Relaxed crystal structures

Li3HSe (Pm-3m), relaxed in r2SCAN:
{"group": "Pm-3m", "cell": {"a": 3.934}, "sites": [["Li", "3c", 0, 0.5, 0.5], ["H", "1b", 0.5, 0.5, 0.5], ["Se", "1a", 0, 0, 0]]}

K3Na3H2Te2 (R-3m), relaxed in r2SCAN:
{"group": "R-3m", "cell": {"a": 7.097, "c": 17.725}, "sites": [["Na", "9e", 0.5, 0, 0], ["K", "9d", 0.5, 0, 0.5], ["H", "6c", 0, 0, 0.2677], ["Te", "3a", 0, 0, 0], ["Te", "3b", 0, 0, 0.5]]}

K2PtH6 (Fm-3m), relaxed in r2SCANh:
{"group": "Fm-3m", "cell": {"a": 8.11}, "sites": [["K", "8c", 0.25, 0.25, 0.25], ["Pt", "4a", 0, 0, 0], ["H", "24e", 0.2018, 0, 0]]}

Li2PtH6 (Fm-3m), relaxed in r2SCANh:
{"group": "Fm-3m", "cell": {"a": 6.683}, "sites": [["Li", "8c", 0.25, 0.25, 0.25], ["Pt", "4a", 0, 0, 0], ["H", "24e", 0.2433, 0, 0]]}
